Relaxed structures from a DFT study of TiCl4 adsorbed on Co(0001), with a full layer of H in fcc hollows

They can include metastable forms and reference structures, such as a clean host or a free molecule. Learned potentials proposed many of the starting structures, and made any amorphous part.

A slab (Cl4Co64H16Ti, net moment 115.7 μB), relaxed in r2SCAN+rVV10 with the first 32 atoms held:
85
Lattice="9.8533 0 0 -4.9267 8.5332 0 0 0 28" pbc="T T F"
Co 0 1.422 5
Co 2.463 1.422 5
Co 4.927 1.422 5
Co 7.39 1.422 5
Co -1.232 3.555 5
Co 1.232 3.555 5
Co 3.695 3.555 5
Co 6.158 3.555 5
Co -2.463 5.689 5
Co 0 5.689 5
Co 2.463 5.689 5
Co 4.927 5.689 5
Co -3.695 7.822 5
Co -1.232 7.822 5
Co 1.232 7.822 5
Co 3.695 7.822 5
Co 1.232 0.711 7.001
Co 3.695 0.711 7.001
Co 6.158 0.711 7.001
Co 8.622 0.711 7.001
Co 0 2.844 7.001
Co 2.463 2.844 7.001
Co 4.927 2.844 7.001
Co 7.39 2.844 7.001
Co -1.232 4.978 7.001
Co 1.232 4.978 7.001
Co 3.695 4.978 7.001
Co 6.158 4.978 7.001
Co -2.463 7.111 7.001
Co 0 7.111 7.001
Co 2.463 7.111 7.001
Co 4.927 7.111 7.001
Co -0.024 1.439 9.052
Co 2.439 1.438 9.053
Co 4.902 1.439 9.055
Co 7.365 1.438 9.053
Co -1.257 3.572 9.054
Co 1.207 3.572 9.054
Co 3.671 3.572 9.054
Co 6.133 3.571 9.055
Co -2.488 5.704 9.054
Co -0.025 5.705 9.056
Co 2.438 5.704 9.054
Co 4.902 5.705 9.053
Co -3.719 7.838 9.052
Co -1.255 7.838 9.054
Co 1.207 7.838 9.054
Co 3.67 7.838 9.053
Co 1.206 0.725 11.031
Co 3.672 0.729 11.037
Co 6.131 0.729 11.034
Co 8.6 0.728 11.031
Co -0.026 2.865 11.033
Co 2.444 2.862 11.033
Co 4.902 2.861 11.041
Co 7.365 2.862 11.037
Co -1.255 4.994 11.041
Co 1.207 4.993 11.04
Co 3.671 4.995 11.037
Co 6.135 4.991 11.033
Co -2.484 7.127 11.032
Co -0.024 7.128 11.04
Co 2.439 7.124 11.034
Co 4.901 7.129 11.033
H 7.364 0.011 11.945
H 1.209 2.153 11.943
H 6.142 6.413 11.944
H 2.444 0.011 11.953
H 4.906 0.015 11.966
H 9.833 0.015 11.962
H 3.671 2.146 11.968
H 6.141 2.147 11.965
H 8.602 2.151 11.954
H -0.021 4.28 11.969
H 2.443 4.281 11.964
H 4.905 4.285 11.964
H 7.369 4.281 11.966
H -1.253 6.415 11.966
H 1.212 6.415 11.965
H 3.671 6.415 11.959
Cl 7.996 0.859 14.813
Cl 1.682 1.222 14.805
Cl 5.151 6.507 14.816
Ti 0.019 0.019 15.536
Cl 0.023 0.024 17.709

A slab (Cl4Co64H16Ti, net moment 115.7 μB), relaxed in r2SCAN+rVV10 with the first 32 atoms held:
85
Lattice="9.8533 0 0 -4.9267 8.5332 0 0 0 28" pbc="T T F"
Co 0 1.422 5
Co 2.463 1.422 5
Co 4.927 1.422 5
Co 7.39 1.422 5
Co -1.232 3.555 5
Co 1.232 3.555 5
Co 3.695 3.555 5
Co 6.158 3.555 5
Co -2.463 5.689 5
Co 0 5.689 5
Co 2.463 5.689 5
Co 4.927 5.689 5
Co -3.695 7.822 5
Co -1.232 7.822 5
Co 1.232 7.822 5
Co 3.695 7.822 5
Co 1.232 0.711 7.001
Co 3.695 0.711 7.001
Co 6.158 0.711 7.001
Co 8.622 0.711 7.001
Co 0 2.844 7.001
Co 2.463 2.844 7.001
Co 4.927 2.844 7.001
Co 7.39 2.844 7.001
Co -1.232 4.978 7.001
Co 1.232 4.978 7.001
Co 3.695 4.978 7.001
Co 6.158 4.978 7.001
Co -2.463 7.111 7.001
Co 0 7.111 7.001
Co 2.463 7.111 7.001
Co 4.927 7.111 7.001
Co -0.026 1.438 9.053
Co 2.438 1.438 9.051
Co 4.901 1.438 9.053
Co 7.364 1.439 9.055
Co -1.259 3.571 9.055
Co 1.205 3.572 9.053
Co 3.67 3.572 9.053
Co 6.134 3.571 9.054
Co -2.489 5.704 9.054
Co -0.026 5.704 9.055
Co 2.437 5.705 9.056
Co 4.901 5.704 9.054
Co -3.721 7.837 9.053
Co -1.257 7.837 9.053
Co 1.206 7.838 9.055
Co 3.669 7.838 9.054
Co 1.208 0.725 11.03
Co 3.668 0.724 11.031
Co 6.133 0.727 11.037
Co 8.595 0.727 11.035
Co -0.028 2.863 11.032
Co 2.437 2.865 11.029
Co 4.905 2.862 11.032
Co 7.364 2.86 11.041
Co -1.257 4.991 11.037
Co 1.206 4.993 11.04
Co 3.669 4.993 11.04
Co 6.133 4.99 11.035
Co -2.489 7.129 11.032
Co -0.023 7.126 11.034
Co 2.438 7.126 11.04
Co 4.898 7.126 11.034
H 1.212 2.151 11.942
H 3.67 2.152 11.939
H 6.13 6.411 11.947
H 2.44 0.019 11.96
H 4.905 0.012 11.956
H 7.368 0.014 11.964
H 9.83 0.011 11.953
H 6.134 2.146 11.965
H 8.6 2.146 11.962
H -0.022 4.281 11.966
H 2.441 4.279 11.967
H 4.904 4.28 11.964
H 7.368 4.283 11.968
H -1.249 6.411 11.951
H 1.209 6.413 11.965
H 3.673 6.414 11.967
Cl 0.558 1.304 14.794
Cl 4.117 1.327 14.79
Cl -2.569 6.765 14.789
Ti 2.345 0.287 15.512
Cl 2.346 0.293 17.684

A slab (Cl4Co64H16Ti, net moment 115.7 μB), relaxed in r2SCAN+rVV10 with the first 32 atoms held:
85
Lattice="9.8533 0 0 -4.9267 8.5332 0 0 0 28" pbc="T T F"
Co 0 1.422 5
Co 2.463 1.422 5
Co 4.927 1.422 5
Co 7.39 1.422 5
Co -1.232 3.555 5
Co 1.232 3.555 5
Co 3.695 3.555 5
Co 6.158 3.555 5
Co -2.463 5.689 5
Co 0 5.689 5
Co 2.463 5.689 5
Co 4.927 5.689 5
Co -3.695 7.822 5
Co -1.232 7.822 5
Co 1.232 7.822 5
Co 3.695 7.822 5
Co 1.232 0.711 7.001
Co 3.695 0.711 7.001
Co 6.158 0.711 7.001
Co 8.622 0.711 7.001
Co 0 2.844 7.001
Co 2.463 2.844 7.001
Co 4.927 2.844 7.001
Co 7.39 2.844 7.001
Co -1.232 4.978 7.001
Co 1.232 4.978 7.001
Co 3.695 4.978 7.001
Co 6.158 4.978 7.001
Co -2.463 7.111 7.001
Co 0 7.111 7.001
Co 2.463 7.111 7.001
Co 4.927 7.111 7.001
Co -0.023 1.435 9.053
Co 2.44 1.435 9.053
Co 4.903 1.435 9.053
Co 7.367 1.435 9.052
Co -1.254 3.569 9.052
Co 1.209 3.57 9.054
Co 3.671 3.569 9.052
Co 6.135 3.568 9.053
Co -2.486 5.702 9.052
Co -0.023 5.702 9.055
Co 2.439 5.702 9.055
Co 4.903 5.702 9.052
Co -3.718 7.836 9.053
Co -1.253 7.835 9.054
Co 1.208 7.835 9.055
Co 3.671 7.835 9.054
Co 1.209 0.724 11.044
Co 3.673 0.718 11.033
Co 6.135 0.723 11.04
Co 8.601 0.718 11.031
Co -0.016 2.859 11.032
Co 2.436 2.859 11.033
Co 4.908 2.858 11.029
Co 7.365 2.859 11.03
Co -1.253 4.991 11.039
Co 1.21 4.989 11.039
Co 3.671 4.992 11.039
Co 6.137 4.987 11.027
Co -2.48 7.127 11.03
Co -0.023 7.124 11.04
Co 2.443 7.124 11.039
Co 4.899 7.127 11.033
H 3.671 2.141 11.937
H 8.608 2.142 11.935
H 6.139 6.416 11.933
H 2.443 0.011 11.966
H 4.909 0.013 11.968
H 7.37 0.015 11.965
H 9.836 0.011 11.969
H 1.213 2.143 11.968
H 6.14 2.139 11.957
H -0.023 4.277 11.965
H 2.449 4.276 11.966
H 4.905 4.282 11.953
H 7.375 4.279 11.957
H -1.252 6.407 11.966
H 1.212 6.411 11.962
H 3.679 6.408 11.967
Cl 7.87 2.516 14.796
Cl 4.319 2.755 14.791
Cl 6.304 5.707 14.796
Ti 6.162 3.659 15.519
Cl 6.16 3.662 17.692

A slab (Cl4Co64H16Ti, net moment 115.7 μB), relaxed in r2SCAN+rVV10 with the first 32 atoms held:
85
Lattice="9.8533 0 0 -4.9267 8.5332 0 0 0 28" pbc="T T F"
Co 0 1.422 5
Co 2.463 1.422 5
Co 4.927 1.422 5
Co 7.39 1.422 5
Co -1.232 3.555 5
Co 1.232 3.555 5
Co 3.695 3.555 5
Co 6.158 3.555 5
Co -2.463 5.689 5
Co 0 5.689 5
Co 2.463 5.689 5
Co 4.927 5.689 5
Co -3.695 7.822 5
Co -1.232 7.822 5
Co 1.232 7.822 5
Co 3.695 7.822 5
Co 1.232 0.711 7.001
Co 3.695 0.711 7.001
Co 6.158 0.711 7.001
Co 8.622 0.711 7.001
Co 0 2.844 7.001
Co 2.463 2.844 7.001
Co 4.927 2.844 7.001
Co 7.39 2.844 7.001
Co -1.232 4.978 7.001
Co 1.232 4.978 7.001
Co 3.695 4.978 7.001
Co 6.158 4.978 7.001
Co -2.463 7.111 7.001
Co 0 7.111 7.001
Co 2.463 7.111 7.001
Co 4.927 7.111 7.001
Co -0.024 1.438 9.052
Co 2.441 1.437 9.054
Co 4.903 1.438 9.056
Co 7.364 1.438 9.055
Co -1.256 3.571 9.054
Co 1.207 3.571 9.054
Co 3.671 3.57 9.053
Co 6.134 3.57 9.054
Co -2.487 5.704 9.053
Co -0.024 5.705 9.055
Co 2.439 5.704 9.052
Co 4.903 5.703 9.052
Co -3.718 7.838 9.05
Co -1.255 7.838 9.055
Co 1.206 7.838 9.055
Co 3.67 7.838 9.05
Co 1.214 0.729 11.03
Co 3.67 0.727 11.04
Co 6.136 0.727 11.039
Co 8.593 0.73 11.031
Co -0.024 2.86 11.042
Co 2.44 2.855 11.033
Co 4.902 2.859 11.042
Co 7.368 2.856 11.035
Co -1.251 4.995 11.034
Co 1.204 4.995 11.032
Co 3.675 4.995 11.031
Co 6.133 4.993 11.032
Co -2.485 7.128 11.038
Co -0.024 7.124 11.039
Co 2.439 7.128 11.037
Co 4.903 7.123 11.023
H 9.834 0.014 11.93
H 2.438 4.278 11.939
H 7.376 4.277 11.946
H 2.442 0.011 11.967
H 4.906 0.014 11.961
H 7.372 0.011 11.966
H 1.21 2.147 11.965
H 3.676 2.148 11.968
H 8.604 2.146 11.968
H 6.137 2.15 11.966
H -0.019 4.279 11.966
H 4.904 4.275 11.96
H -1.256 6.411 11.966
H 1.216 6.412 11.964
H 3.677 6.42 11.954
H 6.136 6.423 11.95
Cl 2.931 4.959 14.814
Cl 6.488 5.031 14.786
Cl 4.645 8.075 14.814
Ti 4.694 6.018 15.528
Cl 4.71 6.009 17.701

A slab (Cl4Co64H16Ti, net moment 98.7 μB), relaxed in rev-vdW-DF2 with the first 32 atoms held:
85
Lattice="9.8918 0 0 -4.9459 8.5665 0 0 0 28.1092" pbc="T T F"
Co 0 1.428 5.019
Co 2.473 1.428 5.019
Co 4.946 1.428 5.019
Co 7.419 1.428 5.019
Co -1.237 3.569 5.019
Co 1.237 3.569 5.019
Co 3.709 3.569 5.019
Co 6.182 3.569 5.019
Co -2.473 5.711 5.019
Co 0 5.711 5.019
Co 2.473 5.711 5.019
Co 4.946 5.711 5.019
Co -3.709 7.853 5.019
Co -1.237 7.853 5.019
Co 1.237 7.853 5.019
Co 3.709 7.853 5.019
Co 1.237 0.714 7.028
Co 3.709 0.714 7.028
Co 6.182 0.714 7.028
Co 8.656 0.714 7.028
Co 0 2.855 7.028
Co 2.473 2.855 7.028
Co 4.946 2.855 7.028
Co 7.419 2.855 7.028
Co -1.237 4.997 7.028
Co 1.237 4.997 7.028
Co 3.709 4.997 7.028
Co 6.182 4.997 7.028
Co -2.473 7.139 7.028
Co 0 7.139 7.028
Co 2.473 7.139 7.028
Co 4.946 7.139 7.028
Co -0.001 1.429 9.047
Co 2.472 1.429 9.047
Co 4.944 1.429 9.048
Co 7.417 1.429 9.047
Co -1.238 3.571 9.048
Co 1.235 3.571 9.048
Co 3.708 3.57 9.048
Co 6.18 3.57 9.048
Co -2.474 5.711 9.048
Co -0.001 5.712 9.049
Co 2.471 5.711 9.048
Co 4.945 5.711 9.047
Co -3.71 7.853 9.047
Co -1.237 7.853 9.048
Co 1.234 7.853 9.048
Co 3.708 7.853 9.047
Co 1.234 0.715 11.026
Co 3.708 0.715 11.029
Co 6.179 0.715 11.029
Co 8.653 0.715 11.026
Co -0.002 2.857 11.028
Co 2.471 2.857 11.029
Co 4.944 2.857 11.033
Co 7.416 2.857 11.029
Co -1.239 4.998 11.032
Co 1.234 4.998 11.032
Co 3.707 4.997 11.028
Co 6.181 4.997 11.029
Co -2.474 7.139 11.029
Co -0.002 7.14 11.032
Co 2.47 7.139 11.028
Co 4.944 7.14 11.026
H 2.47 0 11.947
H 7.412 -0.001 11.945
H 9.886 0.002 11.947
H -1.24 2.147 11.947
H 1.23 2.148 11.947
H -3.712 6.428 11.947
H 3.7 6.428 11.945
H 4.941 0.004 11.954
H 3.702 2.143 11.954
H 6.179 2.143 11.954
H -0.005 4.284 11.955
H 2.468 4.286 11.954
H 4.941 4.288 11.954
H 7.413 4.286 11.954
H -1.243 6.429 11.955
H 1.233 6.429 11.955
Cl 1.725 0.969 14.828
Cl 8.052 1.004 14.828
Cl 4.86 6.465 14.827
Ti 4.878 8.524 15.56
Cl 4.877 8.524 17.74

A slab (Cl4Co64H16Ti, net moment 100.6 μB), relaxed in vdW-DF2 with the first 32 atoms held:
85
Lattice="10.2031 0 0 -5.1016 8.8362 0 0 0 28.994" pbc="T T F"
Co 0 1.472 5.178
Co 2.55 1.472 5.178
Co 5.102 1.472 5.178
Co 7.652 1.472 5.178
Co -1.276 3.681 5.178
Co 1.276 3.681 5.178
Co 3.826 3.681 5.178
Co 6.377 3.681 5.178
Co -2.55 5.891 5.178
Co 0 5.891 5.178
Co 2.55 5.891 5.178
Co 5.102 5.891 5.178
Co -3.826 8.1 5.178
Co -1.276 8.1 5.178
Co 1.276 8.1 5.178
Co 3.826 8.1 5.178
Co 1.276 0.736 7.25
Co 3.826 0.736 7.25
Co 6.377 0.736 7.25
Co 8.928 0.736 7.25
Co 0 2.945 7.25
Co 2.55 2.945 7.25
Co 5.102 2.945 7.25
Co 7.652 2.945 7.25
Co -1.276 5.155 7.25
Co 1.276 5.155 7.25
Co 3.826 5.155 7.25
Co 6.377 5.155 7.25
Co -2.55 7.363 7.25
Co 0 7.363 7.25
Co 2.55 7.363 7.25
Co 5.102 7.363 7.25
Co -0.003 1.475 9.331
Co 2.549 1.475 9.332
Co 5.099 1.475 9.333
Co 7.649 1.475 9.332
Co -1.278 3.684 9.333
Co 1.273 3.684 9.333
Co 3.824 3.683 9.333
Co 6.374 3.683 9.333
Co -2.553 5.892 9.333
Co -0.003 5.892 9.335
Co 2.548 5.892 9.333
Co 5.099 5.891 9.332
Co -3.828 8.101 9.331
Co -1.277 8.101 9.333
Co 1.272 8.101 9.333
Co 3.823 8.101 9.331
Co 1.272 0.739 11.373
Co 3.823 0.739 11.379
Co 6.371 0.739 11.379
Co 8.923 0.739 11.373
Co -0.005 2.949 11.378
Co 2.547 2.949 11.379
Co 5.097 2.948 11.383
Co 7.647 2.949 11.379
Co -1.28 5.157 11.382
Co 1.271 5.157 11.382
Co 3.821 5.156 11.379
Co 6.373 5.156 11.379
Co -2.554 7.365 11.378
Co -0.004 7.366 11.382
Co 2.545 7.365 11.377
Co 5.097 7.365 11.372
H 2.544 0.002 12.264
H 5.093 0.005 12.274
H 7.643 0.002 12.263
H 10.195 0.004 12.261
H 1.266 2.216 12.265
H 3.816 2.213 12.274
H 6.37 2.213 12.273
H 8.921 2.216 12.265
H -0.008 4.421 12.274
H 2.543 4.423 12.274
H 5.093 4.424 12.273
H 7.644 4.423 12.274
H -1.285 6.633 12.274
H 1.268 6.633 12.274
H 3.815 6.632 12.263
H 6.371 6.633 12.264
Cl 1.782 0.991 15.264
Cl 8.364 0.979 15.265
Cl 5.083 6.686 15.264
Ti 5.077 8.776 16.013
Cl 5.077 8.774 18.227
